Relaxed structures: amorphous Al60Bi40 oxide

A learned potential made each cell by melting and quenching, and DFT then relaxed it at 0 K.

A cell of the glass, with its volume free (Al24Bi16O60), relaxed in r2SCAN+rVV10:
100
Lattice="11.1061 0 0 0 11.1061 0 0 0 11.1061" pbc="T T T"
O 7.342 5.195 0.079
O 10.603 0.76 0.215
O 10.225 5.054 0.511
Al 6.804 7.011 0.472
O 8.716 7.423 0.455
O 0.525 7.633 0.597
O 6.53 8.83 0.616
Bi 6.068 3.389 0.725
O 1.904 10.395 1.117
O 5.004 6.645 1.166
O 7.907 11.001 1.343
Bi 4.32 8.843 1.353
O 10.37 9.489 1.416
Al 0.12 6.172 1.472
Al 9.679 11.099 1.539
O 1.582 5.174 1.701
Al 1.02 8.989 1.774
O 7.174 6.65 2.329
O 2.47 7.995 2.37
Bi 8.6 8.194 2.578
O 4.875 0.749 2.725
O 7.437 2.605 2.7
O 5.4 4.359 2.766
Al 5.619 6.117 2.816
O 10.294 6.774 2.838
O 9.854 0.602 3.167
Bi 6.989 0.528 3.27
Bi 2.895 0.941 3.348
O 0.899 9.446 3.638
Al 6.64 3.656 3.88
Bi 2.66 5.057 3.855
O 4.535 6.957 3.864
Al 2.193 8.316 4.073
O 3.141 2.874 4.199
Bi 10.026 3.143 4.592
O 0.548 4.51 4.598
O 6.339 9.146 4.618
O 7.118 5.128 4.659
O 9.218 8.733 4.811
O 1.644 6.887 4.89
Bi 10.504 10.593 4.914
Al 4.965 8.165 5.037
Bi 10.643 6.489 5.088
O 3.393 9.064 5.14
O 6.51 2.432 5.194
O 3.047 0.622 5.501
O 0.077 1.718 5.531
O 8.271 0.223 5.715
O 3.865 4.774 5.922
Bi 4.224 2.59 6.148
O 9.125 4.206 6.341
Al 7.702 5.323 6.279
Bi 7.747 9.117 6.325
Al 2.877 10.216 6.404
Al 7.381 1.515 6.456
O 5.244 7.363 6.544
O 8.407 6.856 6.79
O 1.226 10.101 6.963
Al 4.789 5.756 7.05
O 0.076 6.406 7.274
O 6.068 1.015 7.544
Bi 1.026 1.575 7.517
O 6.376 5.051 7.45
O 9.869 8.906 7.498
Bi 1.71 5.004 7.745
O 8.075 2.404 7.813
O 0.058 3.446 7.788
O 3.89 10.27 7.788
Al 9.761 7.194 7.915
O 3.063 2.925 8.129
Al 9.407 3.566 8.172
Al 11.083 9.899 8.203
O 10.417 0.454 8.372
O 3.786 5.972 8.516
Al 5.096 0.012 8.64
Bi 4.809 8.118 8.923
Al 6.717 1.98 9.013
O 8.698 5.047 8.977
Al 6.884 5.152 9.23
O 6.105 9.966 9.45
O 6.249 3.549 9.572
O 9.994 7.193 9.615
O 4.858 1.354 9.739
O 6.415 6.833 9.721
Al 3.427 2.39 9.812
O 9.756 2.659 9.79
Al 9.425 0.771 9.853
O 1.378 4.687 9.867
O 0.503 9.675 9.87
O 7.638 0.933 10.082
O 1.921 1.411 10.134
O 9.029 9.963 10.251
Al 9.098 5.914 10.577
O 3.515 8.286 10.639
Al 10.203 8.587 10.79
Al 7.331 10.223 10.784
Al 1.122 11.066 10.83
Bi 0.24 3.253 11.084
O 3.835 3.63 11.079
Bi 2.98 5.733 11.07

A cell of the glass, with its volume free (Al24Bi16O60), relaxed in r2SCAN+rVV10:
100
Lattice="11.2698 0 0 0 11.2698 0 0 0 11.2698" pbc="T T T"
Bi 2.372 0.825 0.241
Al 11.205 10.137 0.405
O 8.116 3.397 0.521
Bi 10.305 4.133 0.49
Al 10.166 7.415 0.453
Al 1.781 6.1 0.581
O 0.922 2.344 0.742
O 4.905 0.022 0.815
O 10.054 0.067 1.048
O 1.589 10.289 1.176
O 10.541 8.735 1.646
Bi 8.273 10.51 1.551
O 9.564 5.827 1.676
O 2.215 7.423 1.679
O 1.762 4.78 1.802
Bi 6.34 5.487 1.999
Al 8.126 2.713 2.139
Al 1.658 3.06 2.165
O 2.906 1.8 2.272
Al 1.945 9.021 2.348
Bi 5.297 9.59 2.272
O 7.65 1.063 2.41
O 4.411 4.508 2.352
Bi 5.062 2.184 2.518
O 9.8 2.971 2.515
O 6.941 3.678 2.972
O 5.153 7.033 3.223
O 3.44 9.357 3.227
Bi 3.17 5.936 3.421
Al 9.257 5.915 3.402
Al 10.566 8.98 3.442
O 5.16 0.039 3.48
O 9.185 10.106 3.635
Bi 10.567 1.219 3.654
O 0.823 2.902 3.726
O 7.574 6.276 3.699
O 0.919 9.539 3.674
O 10.174 7.333 3.866
O 6.829 9.032 4.289
Al 6.391 7.339 4.454
O 4.785 2.289 4.639
Bi 3.083 11.104 4.563
O 9.863 4.929 4.743
Al 0.125 4.119 4.778
O 1.363 5.354 4.972
Al 8.441 9.386 5.144
Bi 6.45 0.658 5.281
O 9.346 1.862 5.284
O 3.961 4.866 5.554
O 10.438 9.199 5.56
O 0.738 0.597 5.669
Bi 10.486 6.981 5.998
O 8.383 7.723 5.992
O 5.768 6.904 6.097
O 2.275 9.659 6.117
Al 0.564 10.135 6.126
O 4.664 10.907 6.096
Al 4.574 3.176 6.203
Al 2.208 4.537 6.315
O 0.458 3.486 6.428
O 7.933 10.491 6.416
O 2.83 2.839 6.641
Al 1.313 1.862 6.853
O 5.895 2.124 6.89
Al 4.5 5.909 6.998
Bi 9.439 2.653 7.212
Al 7.087 7.469 7.154
O 2.615 5.725 7.55
O 4.975 4.354 7.747
O 0.064 9.974 7.914
Bi 3.627 10.179 7.875
O 2.159 0.606 8.05
O 11.113 1.612 8.038
O 6.717 8.85 8.216
O 8.082 1.148 8.299
O 7.502 6.329 8.365
O 10.253 7.234 8.379
Al 6.366 1.577 8.475
O 4.533 6.99 8.498
Bi 8.404 10.257 8.573
Al 0.576 0.185 8.736
O 1.829 8.156 8.886
Al 2.807 6.766 8.977
Al 0.139 8.458 8.966
O 5.185 0.418 9.054
Al 8.988 6.372 9.294
O 6.391 2.846 9.644
O 9.031 4.631 9.702
Bi 4.466 4.013 9.777
Bi 6.045 7.665 9.979
Al 7.461 4.056 10.32
O 4.641 9.251 10.305
O 0.6 11.266 10.406
O 2.903 5.848 10.483
O 10.78 8.847 10.532
O 7.274 10.505 10.513
Al 5.513 10.759 10.524
O 6.031 5.13 10.636
O 8.67 7.23 10.783
O 0.16 6.246 11.202

A cell of the glass, with its volume free (Al24Bi16O60), relaxed in r2SCAN+rVV10:
100
Lattice="11.0865 0 0 0 11.0865 0 0 0 11.0865" pbc="T T T"
O 2.907 6.394 0.008
Al 3.515 0.209 0.401
O 5.822 3.224 0.457
O 0.382 5.091 0.454
Bi 7.131 10.033 0.461
O 0.446 7.826 0.566
O 10.824 0.935 0.75
O 5.264 0.303 0.812
O 9.368 3.477 0.788
O 7.798 1.163 0.908
Bi 3.799 3.877 0.85
Al 1.451 6.443 0.96
O 1.916 10.815 0.978
Al 9.376 1.767 1.243
Bi 4.448 8.041 1.161
Al 6.178 1.724 1.263
O 3.102 1.836 1.37
O 5.321 5.958 1.528
Al 1.364 1.352 1.603
Bi 7.465 5.266 1.735
O 8.419 7.263 1.711
Al 10.711 4.176 1.806
Bi 0.292 9.585 1.961
O 0.621 2.832 2.358
O 1.837 6.311 2.587
O 5.844 8.78 2.768
O 9.462 1.703 3.004
O 6.132 2.008 2.997
O 4.167 4.029 3.02
O 10.046 4.969 3.198
Al 4.865 5.602 3.219
O 1.136 0.579 3.348
O 3.964 10.76 3.389
O 1.776 8.921 3.544
O 9.828 9.4 3.613
Bi 7.919 8.274 3.738
O 7.28 10.452 3.689
Al 11.035 1.85 3.885
O 6.483 5.709 3.898
O 3.937 6.795 4.049
Al 2.109 7.175 4.084
Al 5.477 10.109 4.053
Al 2.377 10.518 4.094
Bi 4.252 2.017 4.159
Bi 7.778 1.307 4.311
Al 10.766 4.942 4.808
O 0.122 3.172 5.064
O 0.838 6.291 5.076
O 5.563 0.575 5.217
O 10.125 0.696 5.323
Al 10.038 9.955 5.276
O 5.411 8.905 5.513
Al 4.449 7.381 5.64
O 2.524 0.016 5.715
O 5.625 3.031 5.726
Bi 6.844 4.803 5.865
O 2.759 7.815 5.88
O 8.73 8.951 5.903
O 9.714 5.125 6.217
O 0.346 9.434 6.176
O 5.359 6.193 6.573
Al 6.186 1.532 6.687
Bi 10.298 2.228 7.006
Bi 1.013 7.462 7.027
Al 1.494 10.559 6.968
Al 5.965 9.531 7.085
O 6.959 10.942 7.093
O 7.905 2.038 7.313
Al 8.672 8.654 7.61
O 0.715 0.833 7.791
Al 9.316 5.565 7.83
O 6.949 8.299 7.942
O 5.208 1.764 8.103
O 7.616 5.103 8.093
O 9.561 7.262 8.208
O 4.661 10.005 8.167
O 1.888 9.433 8.284
O 9.24 10.162 8.302
Al 8.07 0.455 8.407
Bi 3.035 2.662 8.514
O 3.747 7.366 8.712
O 1.36 5.613 8.86
Al 3.423 9.074 9.04
Al 5.11 0.366 9.15
O 9.972 4.444 9.074
Bi 6.04 6.602 9.065
O 9.371 1.393 9.337
O 3.968 4.47 9.306
Al 2.985 5.94 9.406
O 6.798 0.059 9.667
Bi 8.017 3.572 9.815
Bi 10.84 10.968 9.766
O 3.604 1.039 9.865
O 1.416 2.972 9.93
Al 0.491 4.433 9.851
O 7.635 5.559 10.654
O 3.748 9.639 10.659
O 6.056 8.116 10.789
Bi 9.531 7.401 10.892
O 9.346 9.524 11.017

A cell of the glass, with its volume free (Al24Bi16O60), relaxed in r2SCAN+rVV10:
100
Lattice="11.1567 0 0 0 11.1567 0 0 0 11.1567" pbc="T T T"
O 7.968 0.135 0.165
O 10.38 4.513 0.222
Al 3.127 4.47 0.541
O 5.728 1.477 0.773
O 6.922 4.564 0.779
Bi 8.739 3.24 0.886
O 2.264 9.214 0.939
O 1.496 3.592 1.105
O 2.198 5.932 1.082
Bi 3.988 7.46 1.146
O 10.892 6.92 1.277
O 1.211 0.68 1.374
Al 0.473 5.22 1.36
Al 6.893 0.37 1.513
O 4.235 3.7 1.777
Al 1.228 10.208 2.001
Al 0.931 2.243 2.094
Bi 3.921 1.566 2.182
Al 5.801 4.55 2.165
O 6.084 10.232 2.291
O 10.826 9.502 2.439
O 10.406 2.374 2.587
O 5.37 6.195 2.558
O 7.709 1.423 2.66
Al 10.877 7.789 2.806
O 0.338 5.087 3.127
O 2.079 2.171 3.469
O 6.646 3.815 3.531
O 1.991 10.481 3.728
Bi 9.57 0.743 3.752
O 1.228 7.708 3.799
O 5.024 1.66 3.948
Bi 2.368 5.92 3.862
O 9.674 7.118 4.011
O 3.875 7.737 4.006
Al 6.073 10.066 4.007
Al 6.837 2.061 4.146
Bi 9.618 4.864 4.214
Al 5.578 6.954 4.156
O 6.56 8.447 4.438
O 7.299 6.16 4.504
Al 1.76 0.896 4.631
Al 3.046 9.215 4.573
O 4.502 10.208 4.807
O 6.925 0.212 4.895
O 8.649 2.293 4.919
Al 8.145 7.705 4.944
O 9.02 9.324 5.142
Al 6.551 4.636 5.219
O 0.159 1.322 5.296
O 5.024 5.636 5.337
O 6.332 2.813 5.818
O 11.085 4.364 5.812
Bi 11.144 8.838 5.784
Bi 4.997 0.808 6.099
O 2.756 0.889 6.055
O 2.213 5.876 6.062
O 2.312 9 6.161
Al 11.114 2.683 6.428
O 7.972 4.545 6.356
Al 8.023 2.75 6.551
Al 3.884 5.723 6.695
O 10.818 7.024 6.824
O 7.985 7.667 6.84
Al 0.682 5.598 6.895
Bi 8.148 9.994 7.06
O 9.686 2.8 7.446
O 4.018 4.253 7.476
O 1.251 2.578 7.619
O 4.083 7.209 7.576
O 10.27 10.046 7.572
Al 2.34 1.202 7.733
Al 3.104 8.665 7.652
O 7.706 1.364 7.754
Bi 8.756 6.094 8.145
O 4.325 9.861 8.163
O 3.836 1.621 8.542
O 0.573 5.234 8.614
O 1.578 11.133 8.702
Al 9.076 1.855 8.786
Bi 5.838 8.132 8.762
Al 4.013 3.334 8.865
Al 11.073 10.696 9.04
O 2.151 8.597 9.152
O 6.832 6.086 9.344
O 7.64 9.584 9.252
O 10.317 1.001 9.525
Bi 0.684 3.4 9.7
O 5.559 3.427 9.702
O 9.468 7.427 9.708
Bi 6.319 1.357 9.842
O 8.151 2.719 10.013
O 2.803 3.761 10.081
Bi 3.166 10.188 10.199
Bi 0.384 7.465 10.297
Al 6.046 4.966 10.433
O 10.809 9.577 10.402
O 4.809 8.587 10.6
Bi 8.716 9.213 11.02
O 4.514 5.601 11.096

A cell of the glass, with its volume free (Al24Bi16O60), relaxed in r2SCAN+rVV10:
100
Lattice="11.1263 0 0 0 11.1263 0 0 0 11.1263" pbc="T T T"
Al 1.411 7.931 0.016
Al 4.223 0.849 0.15
O 8.979 2.819 0.24
Al 3.697 9.344 0.503
O 4.379 5.957 0.579
O 0.304 1.42 0.73
Bi 2.096 4.343 0.749
Bi 9.448 6.411 0.957
O 0.583 10.119 1.04
O 3.081 10.967 1.049
O 7.492 0.038 1.059
Al 10.413 2.729 1.207
Al 5.62 7.026 1.227
O 5.069 1.853 1.299
O 0.076 4.304 1.349
O 0.236 7.487 1.388
O 2.541 8.301 1.449
O 9.057 8.606 1.404
O 5.197 8.809 1.376
O 7.217 6.327 1.621
Al 1.53 0.503 1.714
Bi 7.36 2.026 1.819
O 2.359 2.19 2.035
Al 10.648 9.169 2.104
Al 8.12 9.946 2.133
Al 3.99 2.385 2.588
O 9.578 2.5 2.731
O 1.906 5.784 2.842
Al 1.643 7.603 2.801
O 9.618 10.547 2.882
O 9.487 5.765 3.096
O 5.176 7.004 3.163
O 4.632 3.868 3.281
O 0.388 8.663 3.544
O 7.24 9.229 3.455
O 1.45 11.122 3.481
Bi 4.878 9.117 3.638
O 7.41 1.194 3.837
Bi 0.125 4.742 3.843
Bi 7.536 6.48 3.795
O 4.103 1.323 4.013
O 2.741 8.335 4.171
Bi 9.48 1.042 4.291
Bi 3.761 5.698 4.28
Al 2.419 1.047 4.519
Al 1.458 9.616 4.663
O 1.673 2.531 4.933
O 6.746 4.786 5.077
O 0.458 6.359 5.111
Bi 5.484 2.691 5.183
Al 7.803 9.131 5.15
O 8.954 7.819 5.326
O 6.187 8.576 5.605
O 2.561 10.783 5.682
O 3.8 3.886 5.933
Al 10.634 7.603 5.862
O 8.56 10.53 5.887
O 0.157 9.352 6
Al 2.024 3.28 6.469
O 4.486 6.597 6.513
O 8.309 2.42 6.603
O 0.184 3.571 6.821
O 5.289 1.007 6.895
Al 10.063 10.331 6.895
Bi 7.602 4.779 6.998
Al 5.663 7.782 7.08
Al 10.022 2.477 7.321
Al 4.064 5.102 7.347
O 10.447 0.821 7.374
O 2.264 4.829 7.432
O 2.531 1.971 7.607
O 10.608 7.066 7.559
Bi 3.48 11.062 7.63
Bi 7.276 0.811 7.671
O 5.669 4.045 7.688
O 6.914 6.762 7.852
O 5.506 9.172 8.168
O 9.431 9.572 8.319
Bi 0.444 5.031 8.536
O 9.631 3.422 8.736
Al 10.098 8.078 8.89
O 4.201 5.555 9.077
Al 2.134 2.002 9.338
O 7.034 2.204 9.394
O 1.616 0.33 9.517
Al 7.341 6.561 9.551
O 8.912 7.213 9.842
Al 8.356 3.297 9.865
O 1.35 3.437 9.919
Bi 5.346 3.797 9.898
O 7.431 4.832 9.878
O 3.767 1.985 10.024
O 0.27 8.631 9.955
Bi 6.565 9.524 9.983
O 3.138 8.339 10.234
Al 3.559 6.623 10.297
Bi 10.891 10.884 10.318
O 6.176 7.465 10.519
O 4.794 10.51 10.494
O 1.8 6.201 10.581
